Relaxed structures: P-3m1 MgI2(0001) on R-3m Sr3V2O8(0001)

7 cells of MgI2(0001) on 4 of Sr3V2O8(0001), with [1-540] along [1-210]; the film is strained by +1.5% and +1.5% in the plane and −0.6% along its normal. The learned potential PET-MAD placed the film on the substrate, for up to three pairs of terminations. DFT then relaxed up to 6 Å on each side of the interface, with the rest of the substrate held and the rest of the film rigid, and the same atoms of each slab alone.

The interface (42 I, 21 Mg, 96 O, 36 Sr and 24 V atoms), relaxed in r2SCAN+rVV10:
219
Lattice="11.1574 0 0 -5.5787 9.6626 0 0 0 51.84" pbc="T T F"
Sr 5.482 0.011 6.745
Sr 11.061 0.011 6.745
Sr 2.693 4.842 6.745
Sr 8.271 4.842 6.745
O 2.416 0.122 6.987
O 7.995 0.122 6.987
O -0.373 4.954 6.987
O 5.205 4.954 6.987
O 4.235 2.178 7.175
O 9.813 2.178 7.175
O 1.446 7.01 7.175
O 7.024 7.01 7.175
O 1.511 2.726 7.375
O 7.09 2.726 7.375
O -1.278 7.558 7.375
O 4.301 7.558 7.375
V 2.739 1.606 7.758
V 8.318 1.606 7.758
V -0.05 6.438 7.758
V 5.528 6.438 7.758
O -2.598 4.674 9.025
O 2.981 4.674 9.025
O -5.387 9.505 9.025
O 0.191 9.505 9.025
Sr -0.165 3.414 9.163
Sr 5.414 3.414 9.163
Sr -2.954 8.245 9.163
Sr 2.624 8.245 9.163
O 2.885 1.289 9.431
O 8.463 1.289 9.431
O 0.095 6.12 9.431
O 5.674 6.12 9.431
V 5.573 0.002 10.704
V 11.152 0.002 10.704
V 2.783 4.833 10.704
V 8.362 4.833 10.704
O -0.07 1.635 11.198
O 5.508 1.635 11.198
O 1.397 3.992 11.236
O 6.976 3.992 11.236
O -2.86 6.466 11.198
O 2.719 6.466 11.198
O -1.392 8.823 11.236
O 4.187 8.823 11.236
O -1.423 4.078 11.37
O 4.156 4.078 11.37
O -4.212 8.909 11.37
O 1.367 8.909 11.37
Sr 2.789 1.61 11.843
Sr 8.368 1.61 11.843
Sr 0 6.442 11.843
Sr 5.579 6.442 11.843
Sr 0 3.221 13.263
Sr 5.579 3.221 13.263
Sr -2.789 8.052 13.263
Sr 2.789 8.052 13.263
O 1.395 0.806 13.861
O 4.183 0.806 13.861
O 6.974 0.806 13.861
O 9.762 0.806 13.861
O 2.789 3.22 13.861
O 8.368 3.22 13.861
O -1.394 5.637 13.861
O 1.394 5.637 13.861
O 4.185 5.637 13.861
O 6.973 5.637 13.861
O 0 8.051 13.861
O 5.579 8.051 13.861
V 0 0 14.446
V 5.579 0 14.446
V -2.789 4.831 14.446
V 2.789 4.831 14.446
O 0 3.221 15.673
O 5.579 3.221 15.673
O -2.789 8.052 15.673
O 2.789 8.052 15.673
Sr 2.789 1.61 15.909
Sr 8.368 1.61 15.909
Sr 0 6.442 15.909
Sr 5.579 6.442 15.909
O 0 0 16.145
O 5.579 0 16.145
O -2.789 4.831 16.145
O 2.789 4.831 16.145
V 0 3.221 17.372
V 5.579 3.221 17.372
V -2.789 8.052 17.372
V 2.789 8.052 17.372
O 2.789 0.001 17.957
O 8.368 0.001 17.957
O -1.396 2.415 17.957
O 1.395 2.415 17.957
O 4.183 2.415 17.957
O 6.974 2.415 17.957
O 0 4.832 17.957
O 5.579 4.832 17.957
O -4.185 7.247 17.957
O -1.394 7.247 17.957
O 1.394 7.247 17.957
O 4.185 7.247 17.957
Sr 0 0 18.555
Sr 5.579 0 18.555
Sr -2.789 4.831 18.555
Sr 2.789 4.831 18.555
Sr 2.789 1.61 19.975
Sr 8.368 1.61 19.975
Sr 0 6.442 19.975
Sr 5.579 6.442 19.975
O 5.519 1.701 20.413
O 2.714 6.524 20.426
O -1.367 3.904 20.489
O -4.149 8.741 20.474
O 0.104 1.554 20.598
O 1.437 4 20.573
O 4.186 4.162 20.578
O -2.653 6.396 20.599
O -1.346 8.852 20.591
O 1.405 8.993 20.589
O 6.95 4.105 20.675
O 4.164 8.917 20.666
V 0.043 3.175 21.121
V 5.53 3.258 21.107
V -2.742 8.017 21.119
V 2.746 8.081 21.119
O 2.681 1.357 22.356
O -0.03 6.171 22.378
O 5.416 6.719 22.425
O 8.159 1.865 22.454
Sr 5.589 0.306 22.621
Sr 2.728 5.114 22.613
Sr -2.551 4.624 22.683
Sr -5.356 9.444 22.675
O 5.343 2.953 22.764
O -0.05 3.257 22.814
O 2.584 7.791 22.782
O -2.866 8.095 22.809
V 2.713 1.661 24.022
V -0.057 6.507 24.044
V 8.441 1.578 24.128
V 5.666 6.393 24.091
O 6.748 5.093 24.329
O 9.519 0.268 24.355
O 2.801 3.319 24.442
O 0.055 8.168 24.436
O 4.064 0.883 24.734
O 1.3 1.047 24.735
O -1.508 5.939 24.717
O 6.942 1.144 24.83
O 1.261 5.712 24.802
O 4.16 5.905 24.751
O 9.024 3.003 24.856
O 6.197 7.82 24.856
Sr 5.351 3.208 25.044
Sr 0.254 3.365 25.112
Sr 2.634 7.996 25.076
Sr -2.545 8.241 25.091
I 9.797 0.595 28.131
I 0.221 8.872 28.14
I 2.624 1.98 28.174
I -0.594 4.761 28.236
I 3.412 6.106 28.185
I 6.64 3.372 28.254
I -3.771 7.468 28.261
Mg 7.425 1.026 29.798
Mg 0.224 2.431 29.845
Mg 1.04 6.586 29.829
Mg 4.967 7.981 29.826
Mg 4.205 3.801 29.871
Mg -2.957 5.209 29.933
Mg -2.164 9.335 29.857
I 1.013 0.14 31.488
I 5.019 1.494 31.481
I 8.992 2.873 31.502
I 1.822 4.274 31.497
I 5.783 5.67 31.512
I -1.34 7.047 31.518
I 2.609 8.428 31.488
I 9.789 0.594 35.025
I 2.616 1.975 35.025
I 6.601 3.355 35.025
I -0.572 4.735 35.025
I 3.413 6.116 35.025
I -3.759 7.496 35.025
I 0.225 8.876 35.025
Mg 7.398 1.055 36.671
Mg 0.226 2.435 36.671
Mg 4.211 3.816 36.671
Mg -2.962 5.196 36.671
Mg 1.023 6.577 36.671
Mg 5.008 7.957 36.671
Mg -2.165 9.337 36.671
I 1.022 0.135 38.317
I 5.006 1.515 38.317
I 8.991 2.896 38.317
I 1.818 4.276 38.317
I 5.803 5.656 38.317
I -1.369 7.037 38.317
I 2.615 8.417 38.317
I 9.783 0.591 41.836
I 2.611 1.971 41.836
I 6.595 3.352 41.836
I -0.577 4.732 41.836
I 3.408 6.112 41.836
I -3.765 7.493 41.836
I 0.22 8.873 41.836
Mg 7.393 1.051 43.476
Mg 0.22 2.431 43.476
Mg 4.205 3.811 43.476
Mg -2.968 5.192 43.476
Mg 1.017 6.572 43.476
Mg 5.002 7.952 43.476
Mg -2.171 9.333 43.476
I 1.017 0.132 45.109
I 5.002 1.512 45.109
I 8.987 2.893 45.109
I 1.814 4.273 45.109
I 5.799 5.653 45.109
I -1.374 7.034 45.109
I 2.611 8.414 45.109

The strained slab of P-3m1 MgI2(0001) alone (42 I and 21 Mg atoms), relaxed in r2SCAN+rVV10:
63
Lattice="11.1574 0 0 -5.5787 9.6626 0 0 0 30.24" pbc="T T F"
I 9.79 0.594 6.683
I 2.615 1.977 6.686
I 6.605 3.359 6.687
I -0.571 4.734 6.686
I 3.409 6.117 6.684
I -3.759 7.497 6.686
I 0.225 8.88 6.686
Mg 7.4 1.057 8.321
Mg 0.224 2.434 8.321
Mg 4.212 3.818 8.321
Mg -2.959 5.2 8.323
Mg 1.021 6.579 8.32
Mg 5.008 7.957 8.32
Mg -2.166 9.338 8.321
I 1.022 0.133 9.965
I 5.007 1.514 9.963
I 8.992 2.896 9.965
I 1.817 4.274 9.96
I 5.806 5.656 9.965
I -1.366 7.039 9.965
I 2.617 8.416 9.963
I 9.791 0.598 13.473
I 2.618 1.978 13.473
I 6.603 3.358 13.473
I -0.57 4.739 13.473
I 3.415 6.119 13.473
I -3.758 7.5 13.473
I 0.227 8.88 13.473
Mg 7.4 1.058 15.119
Mg 0.228 2.439 15.119
Mg 4.212 3.819 15.119
Mg -2.96 5.2 15.119
Mg 1.025 6.58 15.119
Mg 5.009 7.96 15.119
Mg -2.163 9.341 15.119
I 1.023 0.138 16.765
I 5.008 1.519 16.765
I 8.993 2.899 16.765
I 1.82 4.279 16.765
I 5.805 5.66 16.765
I -1.368 7.04 16.765
I 2.617 8.421 16.765
I 9.785 0.594 20.284
I 2.612 1.975 20.284
I 6.597 3.355 20.284
I -0.575 4.736 20.284
I 3.409 6.116 20.284
I -3.763 7.496 20.284
I 0.221 8.877 20.284
Mg 7.395 1.054 21.924
Mg 0.222 2.434 21.924
Mg 4.207 3.815 21.924
Mg -2.966 5.195 21.924
Mg 1.019 6.576 21.924
Mg 5.004 7.956 21.924
Mg -2.169 9.336 21.924
I 1.019 0.135 23.557
I 5.004 1.516 23.557
I 8.989 2.896 23.557
I 1.816 4.277 23.557
I 5.801 5.657 23.557
I -1.372 7.037 23.557
I 2.613 8.418 23.557
